Relaxed structures: Pbcn FeAl3Si2(001) on Fm-3m Au(111)

3 cells of FeAl3Si2(001) on 15 of Au(111), with [110] along [10-1]; the film is strained by +2.6% and −1.3% in the plane and +0.0% along its normal. The learned potential PET-MAD placed the film on the substrate, for up to three pairs of terminations. DFT then relaxed up to 6 Å on each side of the interface, with the rest of the substrate held and the rest of the film rigid, and the same atoms of each slab alone.

The interface (54 Al, 75 Au, 18 Fe and 36 Si atoms), relaxed in r2SCAN+rVV10:
183
Lattice="-8.722 0 0 4.361 -12.5892 0 0 0 38.4" pbc="T T F"
Au -4.359 -10.913 7.164
Au -1.452 -10.913 7.164
Au 1.455 -10.913 7.164
Au -2.906 -8.396 7.164
Au 0.002 -8.396 7.164
Au 2.909 -8.396 7.164
Au -4.359 -5.878 7.164
Au -1.452 -5.878 7.164
Au 1.455 -5.878 7.164
Au -5.813 -3.36 7.164
Au -2.906 -3.36 7.164
Au 0.002 -3.36 7.164
Au -7.267 -0.842 7.164
Au -4.359 -0.842 7.164
Au -1.452 -0.842 7.164
Au -2.907 -10.075 9.591
Au 0 -10.075 9.591
Au 2.908 -10.075 9.591
Au -4.361 -7.558 9.591
Au -1.453 -7.558 9.591
Au 1.454 -7.558 9.591
Au -5.814 -5.04 9.591
Au -2.907 -5.04 9.591
Au 0 -5.04 9.591
Au -7.268 -2.522 9.591
Au -4.361 -2.522 9.591
Au -1.454 -2.522 9.591
Au -5.814 -0.004 9.591
Au -2.907 -0.004 9.591
Au 0 -0.004 9.591
Au -2.907 -11.75 11.963
Au 0 -11.75 11.963
Au 2.907 -11.75 11.963
Au -4.361 -9.232 11.963
Au -1.454 -9.232 11.963
Au 1.454 -9.232 11.963
Au -5.815 -6.714 11.963
Au -2.907 -6.714 11.963
Au 0 -6.714 11.963
Au -4.361 -4.196 11.963
Au -1.454 -4.196 11.963
Au 1.454 -4.196 11.963
Au -5.815 -1.679 11.963
Au -2.907 -1.679 11.963
Au 0 -1.679 11.963
Au -5.841 -3.493 14.229
Au -0.053 -3.382 14.227
Au -1.42 -10.884 14.337
Au -2.815 -8.391 14.261
Au 1.491 -5.984 14.324
Au -2.934 -3.441 14.277
Au -4.399 -0.791 14.262
Au -7.271 -0.677 14.256
Au -5.786 -8.456 14.394
Au 0.032 -8.43 14.377
Au -4.314 -5.947 14.401
Au -1.434 -0.791 14.366
Au -4.349 -10.869 14.53
Au 1.473 -10.901 14.474
Au -1.429 -5.938 14.463
Au -7.25 -2.358 16.338
Au -4.562 -2.529 16.471
Au 0.224 -4.971 16.63
Au -1.547 -2.786 16.608
Au -3.834 -8.833 16.723
Au -5.806 -6.774 16.7
Au -3.055 -0.257 16.731
Au -1.438 -10.186 16.989
Au 2.816 -10.544 17.095
Au 0.81 -8.662 17.053
Au -3.426 -4.965 17.081
Au -1.547 -7.037 17.189
Au -0.122 -0.327 17.194
Au -5.85 -0.245 17.836
Au -6.165 -4.293 18.08
Al -3.491 -10.865 18.346
Al 0.578 -11.107 18.364
Al 1.002 -6.576 18.443
Al -3.874 -7.059 18.457
Al 0.261 -2.843 18.469
Al -3.143 -2.332 18.506
Al -0.233 -8.807 19.631
Al -1.516 -5.966 19.618
Al 2.859 -10.105 19.664
Al -4.324 -4.637 19.743
Al -5.858 -1.994 19.659
Al -0.212 -0.446 19.769
Si -1.512 -11.79 20.099
Si -2.758 -8.852 20.128
Si -5.868 -7.615 20.123
Si -2.772 -0.407 20.148
Si -1.515 -3.485 20.182
Si 1.518 -4.629 20.261
Fe 0.663 -10.972 20.815
Fe -3.623 -10.939 20.825
Fe 0.724 -6.736 20.844
Fe -3.675 -6.791 20.867
Fe -3.609 -2.562 20.879
Fe 0.649 -2.596 20.885
Si 2.942 -11.622 21.747
Si 1.409 -8.906 21.696
Si -1.427 -7.443 21.75
Si -7.25 -0.528 21.701
Si -2.903 -4.737 21.819
Si -5.764 -3.284 21.804
Al -4.626 -8.944 21.942
Al -4.626 -0.546 21.91
Al -1.38 -10.024 21.956
Al -5.731 -5.879 21.962
Al -0.322 -4.764 22.023
Al -1.4 -1.654 21.976
Al -3.539 -11.056 23.191
Al 0.781 -11.056 23.193
Al -3.572 -6.876 23.22
Al 0.813 -6.86 23.205
Al 0.786 -2.655 23.216
Al -3.557 -2.638 23.222
Al 2.983 -11.971 24.466
Al 1.835 -8.964 24.475
Al -1.378 -7.774 24.466
Al -2.527 -4.768 24.475
Al -5.739 -3.578 24.466
Al -6.888 -0.572 24.475
Si -1.367 -10.357 24.631
Si -5.728 -6.161 24.631
Si -1.367 -1.964 24.631
Si -4.27 -8.973 24.677
Si 0.091 -4.776 24.677
Si -4.27 -0.58 24.677
Fe -3.512 -11.08 25.543
Fe 0.853 -11.079 25.545
Fe -3.508 -6.883 25.545
Fe 0.849 -6.883 25.543
Fe -3.512 -2.687 25.543
Fe 0.853 -2.687 25.545
Si 0.089 -8.973 26.409
Si -4.272 -4.777 26.409
Si 0.089 -0.58 26.409
Si 2.998 -10.36 26.457
Si -1.363 -6.164 26.457
Si -5.724 -1.967 26.457
Al -1.378 -11.971 26.618
Al -2.525 -8.963 26.616
Al -5.739 -7.775 26.618
Al -6.886 -4.766 26.616
Al -1.378 -3.578 26.618
Al -2.525 -0.57 26.616
Al -3.571 -11.042 27.881
Al 0.788 -11.05 27.884
Al -3.573 -6.853 27.884
Al 0.79 -6.845 27.881
Al 0.788 -2.657 27.884
Al -3.571 -2.649 27.881
Al 2.956 -10.08 29.109
Al -0.268 -8.927 29.137
Al -1.405 -5.883 29.109
Al -4.629 -4.73 29.137
Al -5.766 -1.687 29.109
Al -0.268 -0.534 29.137
Si -1.433 -11.693 29.293
Si -5.795 -7.497 29.293
Si -1.433 -3.3 29.293
Si -2.878 -8.904 29.352
Si 1.483 -4.708 29.352
Si -2.878 -0.511 29.352
Fe -3.678 -10.988 30.199
Fe 0.726 -10.946 30.202
Fe -3.635 -6.75 30.202
Fe 0.683 -6.791 30.199
Fe -3.678 -2.595 30.199
Fe 0.726 -2.554 30.202
Si 1.541 -8.859 30.947
Si -2.82 -4.662 30.947
Si -7.181 -0.466 30.947
Si 2.873 -11.757 31
Si -1.488 -7.56 31
Si -5.849 -3.364 31
Al -4.591 -8.851 31.216
Al -0.23 -4.655 31.216
Al -4.591 -0.458 31.216
Al -1.485 -10.137 31.255
Al -5.846 -5.94 31.255
Al -1.485 -1.744 31.255

The strained slab of Pbcn FeAl3Si2(001) alone (54 Al, 18 Fe and 36 Si atoms), relaxed in r2SCAN+rVV10:
108
Lattice="-8.722 0 0 4.361 -12.5892 0 0 0 25.92" pbc="T T F"
Al 0.522 -11.608 6.551
Al -3.46 -10.477 6.566
Al -3.837 -7.412 6.552
Al 0.902 -6.28 6.566
Al 0.525 -3.217 6.552
Al -3.461 -2.087 6.566
Al -1.559 -5.965 7.75
Al -5.92 -1.769 7.749
Al 2.802 -10.161 7.75
Al -0.202 -8.838 7.89
Al -4.564 -4.642 7.891
Al -0.203 -0.445 7.891
Si -1.579 -11.768 7.992
Si -5.939 -7.571 7.99
Si -1.578 -3.374 7.99
Si -2.715 -8.843 8.332
Si -7.076 -4.647 8.334
Si -2.716 -0.451 8.331
Fe -3.618 -10.96 9.014
Fe 0.7 -10.983 8.968
Fe -3.661 -6.786 8.968
Fe 0.743 -6.763 9.014
Fe -3.618 -2.567 9.014
Fe 0.699 -2.59 8.968
Si 1.49 -8.906 9.819
Si -2.871 -4.71 9.819
Si -7.232 -0.514 9.819
Si 2.967 -11.618 9.878
Si -1.394 -7.421 9.878
Si -5.755 -3.224 9.878
Al -1.379 -10.176 10.047
Al -4.666 -8.913 10.011
Al -5.74 -5.98 10.047
Al -0.305 -4.716 10.012
Al -1.379 -1.783 10.046
Al -4.666 -0.52 10.011
Al 0.798 -11.062 11.308
Al -3.557 -11.029 11.319
Al -3.563 -6.865 11.308
Al 0.804 -6.832 11.319
Al 0.797 -2.669 11.308
Al -3.557 -2.636 11.319
Al 3.001 -11.985 12.572
Al 1.852 -8.979 12.581
Al -1.36 -7.789 12.572
Al -2.509 -4.783 12.581
Al -5.721 -3.593 12.572
Al -6.87 -0.586 12.581
Si -1.349 -10.372 12.737
Si -5.71 -6.175 12.737
Si -1.349 -1.979 12.737
Si -4.252 -8.987 12.783
Si 0.109 -4.791 12.783
Si -4.252 -0.594 12.783
Fe -3.494 -11.094 13.649
Fe 0.867 -6.898 13.649
Fe -3.494 -2.701 13.649
Fe 0.871 -11.094 13.651
Fe -3.49 -6.897 13.651
Fe 0.871 -2.701 13.651
Si 0.107 -8.988 14.515
Si -4.254 -4.791 14.515
Si 0.107 -0.595 14.515
Si 3.016 -10.375 14.563
Si -1.345 -6.178 14.563
Si -5.706 -1.982 14.563
Al -1.36 -11.986 14.724
Al -2.507 -8.977 14.722
Al -5.721 -7.789 14.724
Al -6.868 -4.781 14.722
Al -1.36 -3.593 14.724
Al -2.507 -0.584 14.722
Al -3.553 -11.056 15.987
Al 0.806 -11.064 15.989
Al -3.555 -6.868 15.989
Al 0.808 -6.86 15.987
Al -3.553 -2.663 15.987
Al 0.806 -2.671 15.989
Al 2.974 -10.094 17.215
Al -0.25 -8.941 17.244
Al -1.387 -5.898 17.215
Al -4.611 -4.745 17.244
Al -5.748 -1.702 17.215
Al -0.25 -0.548 17.244
Si -1.415 -11.707 17.399
Si -5.777 -7.511 17.399
Si -1.415 -3.315 17.399
Si -2.86 -8.919 17.458
Si 1.501 -4.722 17.458
Si -2.86 -0.526 17.458
Fe -3.66 -11.002 18.305
Fe 0.744 -10.961 18.308
Fe -3.617 -6.764 18.308
Fe 0.701 -6.806 18.305
Fe -3.66 -2.609 18.305
Fe 0.744 -2.568 18.308
Si 2.891 -11.771 19.106
Si 1.559 -8.873 19.053
Si -1.47 -7.575 19.106
Si -2.802 -4.677 19.053
Si -5.831 -3.379 19.106
Si -7.163 -0.48 19.053
Al -4.573 -8.866 19.322
Al -0.212 -4.669 19.322
Al -4.573 -0.473 19.322
Al -1.467 -10.151 19.361
Al -5.828 -5.955 19.361
Al -1.467 -1.758 19.361

The interface (54 Al, 75 Au, 18 Fe and 36 Si atoms), relaxed in r2SCAN+rVV10:
183
Lattice="-8.722 0 0 4.361 -12.5892 0 0 0 38.4" pbc="T T F"
Au -4.359 -10.913 6.69
Au -1.452 -10.913 6.69
Au 1.455 -10.913 6.69
Au -2.906 -8.396 6.69
Au 0.002 -8.396 6.69
Au 2.909 -8.396 6.69
Au -4.359 -5.878 6.69
Au -1.452 -5.878 6.69
Au 1.455 -5.878 6.69
Au -5.813 -3.36 6.69
Au -2.906 -3.36 6.69
Au 0.002 -3.36 6.69
Au -7.267 -0.842 6.69
Au -4.359 -0.842 6.69
Au -1.452 -0.842 6.69
Au -2.907 -10.075 9.118
Au 0 -10.075 9.118
Au 2.908 -10.075 9.118
Au -4.361 -7.558 9.118
Au -1.453 -7.558 9.118
Au 1.454 -7.558 9.118
Au -5.814 -5.04 9.118
Au -2.907 -5.04 9.118
Au 0 -5.04 9.118
Au -7.268 -2.522 9.118
Au -4.361 -2.522 9.118
Au -1.454 -2.522 9.118
Au -5.814 -0.004 9.118
Au -2.907 -0.004 9.118
Au 0 -0.004 9.118
Au -2.907 -11.75 11.489
Au 0 -11.75 11.489
Au 2.907 -11.75 11.489
Au -4.361 -9.232 11.489
Au -1.454 -9.232 11.489
Au 1.454 -9.232 11.489
Au -5.815 -6.714 11.489
Au -2.907 -6.714 11.489
Au 0 -6.714 11.489
Au -4.361 -4.196 11.489
Au -1.454 -4.196 11.489
Au 1.454 -4.196 11.489
Au -5.815 -1.679 11.489
Au -2.907 -1.679 11.489
Au 0 -1.679 11.489
Au -2.928 -8.463 13.73
Au -5.737 -8.201 13.712
Au -4.545 -10.921 13.844
Au -1.355 -5.941 13.824
Au 1.528 -5.878 13.842
Au -5.734 -3.469 13.823
Au -2.897 -3.417 13.822
Au -7.33 -0.716 13.764
Au 1.296 -11.1 13.918
Au -0.023 -3.401 13.852
Au -4.454 -0.927 13.919
Au -1.486 -10.836 13.998
Au -1.51 -0.92 13.975
Au 0.158 -8.44 14.104
Au -4.208 -5.937 14.273
Au 2.487 -9.572 15.867
Au -7.186 -2.405 15.919
Au -1.874 -7.608 16.062
Au -3.412 -9.984 16.203
Au -3.089 -1.973 16.218
Au -1.566 -12.532 16.287
Au 0.722 -4.959 16.29
Au -2.167 -4.702 16.277
Au -0.127 -0.087 16.33
Au -4.949 -4.421 16.496
Au 1.207 -11.904 16.883
Au 0.833 -7.834 16.983
Au -4.444 -7.34 17.165
Au -0.965 -10.077 17.494
Au -0.675 -2.572 17.568
Al -5.32 -2.122 17.575
Al 3.362 -10.803 17.755
Al -0.818 -6.172 17.858
Al -6.45 -5.812 18.012
Al -2.985 -1.283 18.778
Al -1.913 -12.449 18.866
Al -3.158 -9.557 18.857
Al 2.51 -8.377 18.937
Al -2.031 -4.165 19.035
Si -4.578 -4.183 19.14
Si 1.107 -11.22 19.303
Si -0.264 -8.319 19.332
Si -3.233 -7.044 19.35
Si -7.639 -2.735 19.336
Si -0.129 -0.025 19.314
Fe -5.437 -2.077 19.977
Fe 3.305 -10.462 20.058
Fe -0.991 -10.424 20.116
Fe -5.332 -6.268 20.054
Fe -1.183 -6.291 20.125
Fe -1.018 -2.026 20.131
Si 1.153 -6.783 20.716
Si -3.172 -11.133 20.907
Si -0.23 -4.255 20.874
Si -3.204 -2.746 20.916
Si -4.644 -0.018 20.85
Si -4.646 -8.409 20.951
Al -6.364 -4.256 20.97
Al -2.011 -0.043 21.107
Al 1.205 -9.462 21.152
Al -2.044 -8.436 21.175
Al -3.214 -5.304 21.185
Al -7.488 -1.087 21.209
Al -0.934 -10.566 22.389
Al 3.377 -10.557 22.384
Al -0.97 -6.353 22.395
Al -5.38 -6.348 22.367
Al -5.328 -2.196 22.351
Al -0.954 -2.188 22.392
Al -3.128 -11.481 23.641
Al -4.277 -8.474 23.65
Al 1.233 -7.284 23.641
Al 0.085 -4.278 23.65
Al -3.128 -3.088 23.641
Al -4.277 -0.082 23.65
Si 1.244 -9.867 23.806
Si -3.117 -5.671 23.806
Si -7.478 -1.474 23.806
Si -1.659 -8.482 23.852
Si -6.02 -4.286 23.852
Si -1.659 -0.089 23.852
Fe -0.901 -10.59 24.718
Fe 3.464 -10.589 24.719
Fe -5.262 -6.393 24.718
Fe -0.897 -6.393 24.719
Fe -5.258 -2.196 24.719
Fe -0.901 -2.197 24.718
Si -3.113 -9.87 25.632
Si 2.7 -8.483 25.584
Si 1.248 -5.674 25.632
Si -1.661 -4.287 25.584
Si -3.113 -1.477 25.632
Si -6.022 -0.09 25.584
Al 1.233 -11.481 25.793
Al 0.086 -8.472 25.791
Al -3.128 -7.285 25.793
Al -4.275 -4.276 25.791
Al -7.489 -3.088 25.793
Al -8.636 -0.08 25.791
Al 3.404 -10.546 27.042
Al -0.957 -6.35 27.042
Al -5.318 -2.154 27.042
Al -0.966 -10.547 27.072
Al -5.327 -6.351 27.072
Al -0.966 -2.154 27.072
Al -3.184 -9.603 28.332
Al 2.332 -8.44 28.326
Al 1.177 -5.407 28.332
Al -2.029 -4.243 28.326
Al -3.184 -1.21 28.332
Al -6.39 -0.047 28.326
Si 1.18 -11.201 28.49
Si -3.181 -7.004 28.49
Si -7.542 -2.808 28.49
Si 4.086 -12.586 28.558
Si -0.275 -8.39 28.558
Si -4.637 -4.193 28.558
Fe 3.304 -10.468 29.328
Fe -1.057 -6.272 29.328
Fe -5.418 -2.076 29.328
Fe -1.06 -10.485 29.395
Fe -5.421 -6.288 29.395
Fe -1.06 -2.092 29.395
Si -0.232 -12.515 30.176
Si -4.593 -8.319 30.176
Si -0.232 -4.122 30.176
Si -3.159 -11.26 30.265
Si 1.202 -7.064 30.265
Si -3.159 -2.867 30.265
Al 1.083 -9.661 30.497
Al -1.968 -8.413 30.477
Al -3.278 -5.465 30.497
Al -6.329 -4.217 30.477
Al -7.639 -1.269 30.497
Al -1.968 -0.02 30.477
Al -5.108 -10.354 31.727
Al -0.747 -6.157 31.727
Al -5.108 -1.961 31.727

The strained slab of Pbcn FeAl3Si2(001) alone (54 Al, 18 Fe and 36 Si atoms), relaxed in r2SCAN+rVV10:
108
Lattice="-8.722 0 0 4.361 -12.5892 0 0 0 28" pbc="T T F"
Al 3.133 -10.797 7.003
Al -5.69 -2.498 6.99
Al -6.454 -5.041 7.396
Al 0.112 -6.292 7.452
Al -3.179 -9.647 8.266
Al 2.414 -8.277 8.273
Al -1.934 -4.172 8.343
Al -3.173 -1.329 8.267
Al -6.28 0.001 8.279
Si -4.441 -4.163 8.535
Si -7.695 -2.93 8.544
Si -0.168 -0.054 8.549
Si 1.047 -11.34 8.559
Si -0.259 -8.452 8.647
Si -3.267 -7.117 8.598
Fe -5.321 -6.282 9.334
Fe -1.031 -10.493 9.357
Fe 3.297 -10.485 9.371
Fe -1.168 -6.343 9.382
Fe -5.348 -2.089 9.416
Fe -1.015 -2.094 9.361
Si 1.142 -6.828 10.072
Si -3.206 -11.227 10.23
Si -4.66 -8.437 10.229
Si -0.236 -4.293 10.205
Si -4.627 -0.052 10.23
Al -6.343 -4.264 10.292
Si -3.165 -2.798 10.315
Al 1.215 -9.572 10.432
Al -7.505 -1.248 10.43
Al -1.972 -0.049 10.399
Al -2.038 -8.463 10.468
Al -3.178 -5.394 10.458
Al -0.952 -10.59 11.676
Al 3.386 -10.581 11.686
Al -5.354 -6.366 11.661
Al -0.958 -6.392 11.684
Al -5.351 -2.221 11.698
Al -0.958 -2.196 11.677
Al -3.126 -11.503 12.939
Al -4.275 -8.497 12.948
Al 1.235 -7.307 12.939
Al 0.086 -4.301 12.948
Al -3.127 -3.111 12.939
Al -4.275 -0.104 12.948
Si 1.246 -9.89 13.104
Si -3.115 -5.693 13.104
Si -7.476 -1.497 13.104
Si -1.657 -8.505 13.15
Si -6.018 -4.309 13.15
Si -1.657 -0.112 13.15
Fe -0.899 -10.612 14.016
Fe 3.466 -10.612 14.017
Fe -5.26 -6.416 14.016
Fe -0.895 -6.415 14.017
Fe -5.256 -2.219 14.017
Fe -0.899 -2.219 14.016
Si -3.111 -9.893 14.93
Si 2.702 -8.505 14.882
Si 1.25 -5.696 14.93
Si -1.659 -4.309 14.882
Si -3.111 -1.5 14.93
Si -6.021 -0.113 14.882
Al 1.235 -11.504 15.091
Al 0.088 -8.495 15.089
Al -3.126 -7.307 15.091
Al -4.273 -4.299 15.089
Al -7.487 -3.111 15.091
Al -8.634 -0.102 15.089
Al 3.406 -10.569 16.34
Al -0.955 -6.373 16.34
Al -5.316 -2.176 16.34
Al -0.964 -10.57 16.37
Al -5.325 -6.373 16.37
Al -0.964 -2.177 16.37
Al -3.182 -9.626 17.63
Al 2.334 -8.462 17.624
Al 1.179 -5.429 17.63
Al -2.027 -4.266 17.624
Al -3.182 -1.233 17.63
Al -6.388 -0.069 17.624
Si 1.182 -11.223 17.788
Si -3.179 -7.027 17.788
Si -7.54 -2.83 17.788
Si -0.274 -8.412 17.856
Si -4.635 -4.216 17.856
Si -0.274 -0.02 17.856
Fe 3.306 -10.491 18.626
Fe -1.055 -6.295 18.626
Fe -5.416 -2.098 18.626
Fe -1.058 -10.507 18.693
Fe -5.419 -6.311 18.693
Fe -1.058 -2.115 18.693
Si -0.23 -12.538 19.474
Si -4.591 -8.341 19.474
Si -0.23 -4.145 19.474
Si -3.158 -11.283 19.564
Si 1.203 -7.086 19.564
Si -3.158 -2.89 19.564
Al 1.085 -9.684 19.795
Al -1.966 -8.436 19.775
Al -3.276 -5.488 19.795
Al -6.327 -4.239 19.775
Al -7.637 -1.291 19.795
Al -1.966 -0.043 19.775
Al -5.106 -10.376 21.025
Al -0.745 -6.18 21.025
Al -5.106 -1.983 21.025

The interface (54 Al, 75 Au, 18 Fe and 36 Si atoms), relaxed in r2SCAN+rVV10:
183
Lattice="-8.722 0 0 4.361 -12.5892 0 0 0 38.4" pbc="T T F"
Au -4.359 -10.913 7.008
Au -1.452 -10.913 7.008
Au 1.455 -10.913 7.008
Au -2.906 -8.396 7.008
Au 0.002 -8.396 7.008
Au 2.909 -8.396 7.008
Au -4.359 -5.878 7.008
Au -1.452 -5.878 7.008
Au 1.455 -5.878 7.008
Au -5.813 -3.36 7.008
Au -2.906 -3.36 7.008
Au 0.002 -3.36 7.008
Au -7.267 -0.842 7.008
Au -4.359 -0.842 7.008
Au -1.452 -0.842 7.008
Au -2.907 -10.075 9.436
Au 0 -10.075 9.436
Au 2.908 -10.075 9.436
Au -4.361 -7.558 9.436
Au -1.453 -7.558 9.436
Au 1.454 -7.558 9.436
Au -5.814 -5.04 9.436
Au -2.907 -5.04 9.436
Au 0 -5.04 9.436
Au -7.268 -2.522 9.436
Au -4.361 -2.522 9.436
Au -1.454 -2.522 9.436
Au -5.814 -0.004 9.436
Au -2.907 -0.004 9.436
Au 0 -0.004 9.436
Au -2.907 -11.75 11.807
Au 0 -11.75 11.807
Au 2.907 -11.75 11.807
Au -4.361 -9.232 11.807
Au -1.454 -9.232 11.807
Au 1.454 -9.232 11.807
Au -5.815 -6.714 11.807
Au -2.907 -6.714 11.807
Au 0 -6.714 11.807
Au -4.361 -4.196 11.807
Au -1.454 -4.196 11.807
Au 1.454 -4.196 11.807
Au -5.815 -1.679 11.807
Au -2.907 -1.679 11.807
Au 0 -1.679 11.807
Au -7.192 -0.818 14.031
Au -4.392 -10.82 14.123
Au -1.492 -5.903 14.14
Au -5.723 -3.392 14.129
Au -0.005 -3.425 14.106
Au -1.52 -10.9 14.243
Au -2.971 -8.377 14.186
Au -0.035 -8.433 14.171
Au 2.872 -8.374 14.198
Au 1.501 -5.884 14.206
Au -4.346 -5.834 14.227
Au -2.871 -3.353 14.245
Au -1.5 -0.851 14.158
Au 1.468 -10.906 14.251
Au -4.345 -0.741 14.287
Au -4.217 -12.563 16.246
Au -7.195 -2.48 16.257
Au -1.62 -7.631 16.526
Au -0.092 -5.257 16.494
Au -4.309 -2.45 16.539
Au -0.087 -10.245 16.596
Au 1.365 -7.728 16.602
Au -4.555 -7.381 16.593
Au -1.222 -2.638 16.581
Au 2.875 -10.104 16.722
Au -2.98 -10.013 16.789
Au -2.904 -4.947 16.778
Au -6.092 -4.937 16.891
Au -2.607 -0.197 16.887
Au -5.873 -0.078 16.922
Al 4.091 -12.307 18.62
Al 1.203 -11.014 18.644
Al -0.187 -8.157 18.572
Al -3.106 -6.811 18.599
Al -4.463 -3.933 18.611
Al -7.587 -2.662 18.652
Si -1.557 -10.995 18.843
Si -5.938 -6.812 18.771
Si -4.463 -1.266 18.783
Si -4.524 -9.658 18.858
Si -0.162 -5.404 18.914
Si -1.597 -2.624 18.972
Fe 2.065 -8.907 19.645
Fe -2.342 -8.947 19.657
Fe -6.705 -4.752 19.688
Fe -2.296 -4.708 19.721
Fe -2.359 -0.552 19.72
Fe -6.664 -0.518 19.657
Si -0.108 -9.67 20.529
Si -1.518 -6.86 20.517
Si -4.469 -5.498 20.546
Si -5.877 -2.652 20.482
Si -0.103 -1.267 20.537
Si 2.814 -11.046 20.553
Al -0.1 -12.236 20.726
Al -3.287 -11.084 20.696
Al -4.453 -8.009 20.709
Al 1.096 -6.868 20.677
Al -0.082 -3.807 20.802
Al -3.337 -2.674 20.774
Al -2.267 -9.01 21.98
Al 2.122 -8.965 21.977
Al -6.59 -4.814 21.989
Al -2.256 -4.809 22.003
Al -6.597 -0.604 21.975
Al -2.26 -0.603 22.009
Al -0.027 -9.931 23.243
Al 3.151 -11.114 23.265
Al -1.204 -6.938 23.265
Al -4.393 -5.748 23.26
Al -5.574 -2.732 23.263
Al -0.027 -1.534 23.251
Si -0.037 -12.511 23.423
Si -4.398 -8.315 23.423
Si -0.037 -4.118 23.423
Si -2.939 -11.127 23.469
Si 1.422 -6.93 23.469
Si -2.939 -2.734 23.469
Fe -2.178 -9.037 24.336
Fe 2.179 -9.037 24.334
Fe -6.539 -4.841 24.336
Fe -2.182 -4.841 24.334
Fe -6.543 -0.644 24.334
Fe -2.178 -0.644 24.336
Si 4.328 -12.514 25.249
Si 1.419 -11.127 25.201
Si -0.033 -8.318 25.249
Si -2.942 -6.931 25.201
Si -4.394 -4.121 25.249
Si -7.303 -2.734 25.201
Al -1.195 -11.117 25.407
Al -4.408 -9.929 25.41
Al -5.556 -6.92 25.407
Al -0.047 -5.732 25.41
Al -1.195 -2.724 25.407
Al -4.409 -1.536 25.41
Al -2.23 -8.972 26.669
Al 2.125 -9.024 26.674
Al -6.591 -4.776 26.669
Al -2.236 -4.827 26.674
Al -6.597 -0.631 26.674
Al -2.23 -0.579 26.669
Al -4.398 -12.256 27.9
Al 0.965 -11.065 27.94
Al -0.037 -8.06 27.9
Al -3.396 -6.868 27.94
Al -4.398 -3.863 27.9
Al -7.757 -2.672 27.94
Si -4.444 -9.592 28.085
Si -0.083 -5.396 28.085
Si -4.444 -1.199 28.085
Si -1.612 -11.043 28.169
Si -5.973 -6.846 28.169
Si -1.612 -2.65 28.169
Fe -2.35 -8.898 28.996
Fe 1.989 -8.931 29.014
Fe -6.711 -4.702 28.996
Fe -2.372 -4.735 29.014
Fe -6.733 -0.538 29.014
Fe -2.35 -0.505 28.996
Si 2.91 -10.998 29.589
Si -1.451 -6.801 29.589
Si -5.812 -2.605 29.589
Si -0.252 -9.67 29.909
Si -4.614 -5.474 29.909
Si -0.252 -1.277 29.909
Al -3.259 -11.004 30.136
Al 1.102 -6.807 30.136
Al -3.259 -2.611 30.136
Al -0.262 -12.299 30.173
Al -4.624 -8.102 30.173
Al -0.262 -3.906 30.173
Al 2.213 -12.575 31.416
Al 1.843 -9.608 31.425
Al -2.148 -8.378 31.416
Al -2.518 -5.411 31.425
Al -6.509 -4.182 31.416
Al -6.879 -1.215 31.425

The strained slab of Pbcn FeAl3Si2(001) alone (54 Al, 18 Fe and 36 Si atoms), relaxed in r2SCAN+rVV10:
108
Lattice="-8.722 0 0 4.361 -12.5892 0 0 0 25.92" pbc="T T F"
Al 4.202 -12.364 6.535
Al -0.159 -8.168 6.535
Al -4.521 -3.971 6.535
Al 1.159 -11.041 6.58
Al -3.202 -6.844 6.58
Al -7.563 -2.648 6.58
Si -4.528 -9.765 6.829
Si -0.167 -5.569 6.829
Si -4.528 -1.372 6.829
Si -1.482 -11.035 6.879
Si -5.843 -6.839 6.879
Si -1.482 -2.642 6.879
Fe -2.341 -8.98 7.626
Fe 2.065 -8.941 7.622
Fe -6.703 -4.784 7.626
Fe -2.296 -4.745 7.622
Fe -2.341 -0.587 7.626
Fe -6.657 -0.549 7.622
Si 2.812 -11.093 8.483
Si -0.097 -9.673 8.527
Si -1.549 -6.897 8.483
Si -4.458 -5.477 8.527
Si -5.91 -2.701 8.483
Si -0.097 -1.281 8.527
Al -0.075 -12.276 8.684
Al -3.281 -11.109 8.662
Al -4.436 -8.08 8.684
Al 1.081 -6.913 8.662
Al -0.075 -3.883 8.684
Al -3.281 -2.716 8.662
Al -2.248 -9.035 9.934
Al 2.123 -9.028 9.929
Al -6.609 -4.838 9.934
Al -2.238 -4.832 9.929
Al -6.599 -0.635 9.929
Al -2.248 -0.642 9.934
Al 3.131 -11.15 11.19
Al -0.038 -9.946 11.178
Al -1.23 -6.954 11.19
Al -4.399 -5.75 11.178
Al -5.591 -2.757 11.19
Al -0.038 -1.554 11.178
Si -0.045 -12.539 11.355
Si -2.948 -11.154 11.402
Si -4.406 -8.342 11.355
Si 1.413 -6.958 11.402
Si -0.045 -4.146 11.355
Si -2.948 -2.761 11.402
Fe -2.187 -9.065 12.269
Fe 2.17 -9.065 12.267
Fe -6.548 -4.868 12.269
Fe -2.191 -4.868 12.267
Fe -6.552 -0.672 12.267
Fe -2.187 -0.672 12.269
Si 1.41 -11.155 13.134
Si -2.951 -6.958 13.134
Si -7.312 -2.762 13.134
Si 4.319 -12.542 13.181
Si -0.042 -8.345 13.181
Si -4.403 -4.149 13.181
Al -1.203 -11.144 13.34
Al -4.417 -9.956 13.343
Al -5.564 -6.948 13.34
Al -0.056 -5.76 13.343
Al -1.203 -2.751 13.34
Al -4.417 -1.563 13.343
Al 2.117 -9.051 14.607
Al -2.239 -9 14.601
Al -2.244 -4.855 14.607
Al -6.6 -4.803 14.601
Al -6.605 -0.658 14.607
Al -2.239 -0.607 14.601
Al -4.407 -12.284 15.833
Al -0.046 -8.087 15.833
Al -4.407 -3.891 15.833
Al 0.956 -11.092 15.872
Al -3.405 -6.896 15.872
Al -7.766 -2.699 15.872
Si -4.453 -9.62 16.017
Si -0.092 -5.423 16.017
Si -4.453 -1.227 16.017
Si -1.621 -11.07 16.102
Si -5.982 -6.874 16.102
Si -1.621 -2.677 16.102
Fe 1.98 -8.959 16.947
Fe -2.358 -8.925 16.928
Fe -2.381 -4.762 16.947
Fe -6.72 -4.729 16.928
Fe -6.742 -0.566 16.947
Fe -2.358 -0.533 16.928
Si 2.901 -11.025 17.521
Si -1.46 -6.829 17.521
Si -5.821 -2.633 17.521
Si -0.261 -9.698 17.842
Si -4.622 -5.501 17.842
Si -0.261 -1.305 17.842
Al -0.271 -12.326 18.105
Al -3.268 -11.031 18.069
Al -4.632 -8.13 18.105
Al 1.093 -6.835 18.069
Al -0.271 -3.934 18.105
Al -3.268 -2.638 18.069
Al -2.156 -8.406 19.349
Al -6.517 -4.209 19.349
Al -2.156 -0.013 19.349
Al 1.834 -9.635 19.358
Al -2.527 -5.439 19.358
Al -6.888 -1.242 19.358
